Relaxed point defects in Mo4N3 (Imm2)

Each is one defect in a periodic cell, named by the atoms that it adds and removes. Nearby atoms may have rearranged, and its site needn't be the most stable one. Unless it was free, the lattice is the bulk crystal's, which may come from another functional.

One interstitial H atom (HMo8N6), relaxed in r2SCAN with the lattice free:
15
Lattice="0 0 -7.5551 1.4323 3.5432 -11.3326 5.7318 -0.001 0" pbc="T T T"
H 5.741 3.529 -17.516
Mo 1.461 3.53 -16.226
Mo 4.29 3.528 -16.226
N 2.876 3.529 -14.641
N 5.741 3.529 -14.64
Mo 1.44 2.085 -13.813
Mo 4.31 2.085 -13.808
N 2.873 2.114 -12.198
N 5.745 2.104 -12.215
Mo 1.461 3.53 -11.351
Mo 4.29 3.529 -11.351
Mo 2.878 1.431 -10.036
Mo 5.741 1.43 -10.031
N 1.446 1.401 -8.42
N 4.305 1.41 -8.438

One interstitial B atom (BMo40N30), relaxed in r2SCAN with the lattice free:
71
Lattice="14.3136 0 0 0 7.1118 -7.5395 -7.1568 -3.5575 11.3078" pbc="T T T"
N -0.006 4.975 -4.609
N 2.852 4.97 -4.597
N 5.736 4.97 -4.597
N 8.595 4.975 -4.609
N 11.451 4.975 -4.624
Mo -1.427 3.545 -1.153
Mo 10.016 3.545 -1.153
Mo 4.294 3.561 -1.165
Mo 1.436 3.55 -1.147
Mo 7.152 3.55 -1.147
N 4.294 1.453 -0.969
N 1.433 1.44 -0.882
N 7.156 1.44 -0.882
N 10.024 1.419 -0.873
N 12.878 1.419 -0.873
Mo 0.031 0.003 0.016
Mo 8.557 0.003 0.016
N -2.863 3.547 0.416
N 2.872 3.535 0.46
N 5.716 3.535 0.46
N 0.003 3.551 0.452
N 8.586 3.551 0.452
B 4.294 -0.003 1.313
Mo -1.424 2.095 1.261
Mo 1.429 2.106 1.301
Mo 4.294 2.133 1.292
Mo 7.16 2.106 1.301
Mo 10.013 2.095 1.261
Mo -0.019 -0.001 2.646
Mo 8.607 -0.001 2.646
Mo 11.451 -0.009 2.61
Mo 2.78 0.004 2.743
Mo 5.808 0.004 2.743
N -2.863 2.093 2.791
N -0.008 2.111 2.895
N 2.852 2.14 2.935
N 5.737 2.14 2.935
N 8.597 2.111 2.895
Mo -4.343 3.553 3.671
Mo -1.382 3.553 3.671
Mo 4.294 3.558 3.743
N -1.457 0.011 4.24
N 10.046 0.011 4.24
N 1.359 -0.005 4.29
N 4.294 0.001 4.276
N 7.23 -0.005 4.29
Mo -2.863 -1.477 5.061
Mo -0.012 -1.459 5.081
Mo 8.601 -1.459 5.081
Mo 2.854 -1.449 5.082
Mo 5.734 -1.449 5.082
Mo -5.721 1.447 5.092
Mo -2.863 1.413 5.073
Mo -0.004 1.447 5.092
Mo 2.849 1.442 5.085
Mo 5.74 1.442 5.085
N -4.289 -1.433 6.674
N -1.436 -1.433 6.674
N 1.433 -1.431 6.691
N 4.294 -1.43 6.681
N 7.155 -1.431 6.691
Mo -5.744 -0.012 7.546
Mo -2.863 -0.016 7.519
Mo 0.018 -0.012 7.546
Mo 2.878 -0.009 7.539
Mo 5.71 -0.009 7.539
Mo -4.296 -2.105 8.803
Mo -1.43 -2.105 8.803
Mo 1.435 -2.116 8.829
Mo 4.294 -2.094 8.825
Mo 7.154 -2.116 8.829

One interstitial F atom (FMo40N30), relaxed in r2SCAN with the lattice free:
71
Lattice="14.3141 0 0 0 7.1195 -7.5708 -7.157 -3.5701 11.3466" pbc="T T T"
N 2.88 4.961 -4.681
N 5.73 4.965 -4.718
N 8.581 4.961 -4.681
N 0.051 4.942 -4.61
N 11.41 4.942 -4.61
Mo -1.427 3.521 -1.209
Mo 1.436 3.527 -1.223
Mo 4.297 3.523 -1.208
Mo 7.164 3.523 -1.208
Mo 10.025 3.527 -1.223
N 1.468 1.431 -0.966
N 9.993 1.431 -0.966
N 12.887 1.392 -0.961
N 4.311 1.381 -0.927
N 7.15 1.381 -0.927
Mo 0.177 0.068 0.002
Mo 11.284 0.068 0.002
N -2.845 3.507 0.415
N -0.009 3.507 0.415
N 2.845 3.523 0.385
N 5.73 3.49 0.398
N 8.616 3.523 0.385
N 12.887 -0.096 1.212
Mo -1.427 2.102 1.232
Mo 4.203 2.075 1.159
Mo 7.257 2.075 1.159
Mo 1.45 2.069 1.263
Mo 10.011 2.069 1.263
Mo 5.73 -0.126 2.598
Mo 2.895 -0.027 2.615
Mo 8.566 -0.027 2.615
Mo 0.087 -0.039 2.707
Mo 11.373 -0.039 2.707
F 5.73 2.067 2.676
N -2.866 2.102 2.905
N 0.013 2.102 2.905
N 2.895 2.101 2.853
N 8.566 2.101 2.853
Mo -4.319 3.526 3.726
Mo -1.427 3.534 3.702
Mo 1.466 3.526 3.726
N -1.427 -0.046 4.238
N 1.498 -0.031 4.239
N 4.362 -0.002 4.224
N 7.098 -0.002 4.224
N 9.962 -0.031 4.239
Mo 2.881 -1.488 5.049
Mo 8.579 -1.488 5.049
Mo -2.877 1.394 5.047
Mo 0.024 1.394 5.047
Mo -2.857 -1.491 5.069
Mo 0.004 -1.491 5.069
Mo 5.73 -1.501 5.06
Mo -5.735 1.427 5.062
Mo 2.882 1.427 5.062
Mo 5.73 1.338 5.205
N -4.289 -1.466 6.659
N -1.427 -1.461 6.675
N 1.436 -1.466 6.659
N 4.296 -1.478 6.671
N 7.165 -1.478 6.671
Mo 5.73 -0.082 7.543
Mo -5.703 -0.045 7.515
Mo -2.868 -0.041 7.52
Mo 0.014 -0.041 7.52
Mo 2.849 -0.045 7.515
Mo -4.277 -2.151 8.798
Mo 1.424 -2.151 8.798
Mo 4.292 -2.154 8.799
Mo 7.168 -2.154 8.799
Mo -1.427 -2.145 8.799

One interstitial O atom (Mo40N30O), relaxed in r2SCAN with the lattice free:
71
Lattice="14.2961 0 0 0 7.1022 -7.5311 -7.148 -3.5419 11.3055" pbc="T T T"
O 0.004 5.043 -4.866
N 2.858 5.003 -4.701
N 5.723 4.991 -4.666
N 8.58 4.991 -4.666
N 11.445 5.003 -4.701
N 0.004 3.611 -2.56
Mo 4.306 3.568 -1.18
Mo 7.152 3.567 -1.21
Mo 9.997 3.568 -1.18
Mo -1.509 3.589 -1.082
Mo 1.517 3.589 -1.082
N 1.435 1.444 -0.882
N 4.299 1.444 -0.896
N 7.152 1.435 -0.899
N 10.004 1.444 -0.896
N 12.868 1.444 -0.882
N 0.004 3.591 0.447
N 5.757 3.587 0.423
N 8.547 3.587 0.423
N -2.909 3.567 0.458
N 2.916 3.567 0.458
Mo 7.152 2.109 1.239
Mo -1.428 2.13 1.263
Mo 1.435 2.13 1.263
Mo 4.307 2.117 1.256
Mo 9.997 2.117 1.256
Mo 0.004 0.04 2.556
Mo 2.854 0.016 2.558
Mo 5.715 0.012 2.57
Mo 8.588 0.012 2.57
Mo 11.449 0.016 2.558
N -2.851 2.138 2.866
N 0.004 2.145 2.858
N 2.858 2.138 2.866
N 5.727 2.152 2.855
N 8.576 2.152 2.855
Mo -4.276 3.572 3.722
Mo -1.438 3.567 3.728
Mo 1.446 3.567 3.728
Mo 4.283 3.572 3.722
Mo 7.152 3.581 3.69
N -1.385 -0.011 4.195
N 1.392 -0.011 4.195
N 4.279 0.027 4.168
N 7.152 0.018 4.152
N 10.024 0.027 4.168
Mo -2.84 -1.432 5.018
Mo 2.847 -1.432 5.018
Mo 5.71 -1.426 4.989
Mo 8.593 -1.426 4.989
Mo -5.685 1.473 4.962
Mo -2.848 1.467 5.011
Mo 0.004 1.488 5.017
Mo 2.856 1.467 5.011
Mo 5.692 1.473 4.962
Mo 0.004 -1.368 5.112
N -4.275 -1.428 6.597
N 4.282 -1.428 6.597
N 7.152 -1.413 6.553
N -1.447 -1.381 6.691
N 1.454 -1.381 6.691
Mo -5.583 -0.025 7.488
Mo -2.92 0.033 7.503
Mo 2.927 0.033 7.503
Mo 5.591 -0.025 7.488
Mo 0.004 0.053 7.48
Mo -4.289 -2.063 8.8
Mo -1.433 -2.086 8.81
Mo 1.44 -2.086 8.81
Mo 4.296 -2.063 8.8
Mo 7.152 -2.102 8.753
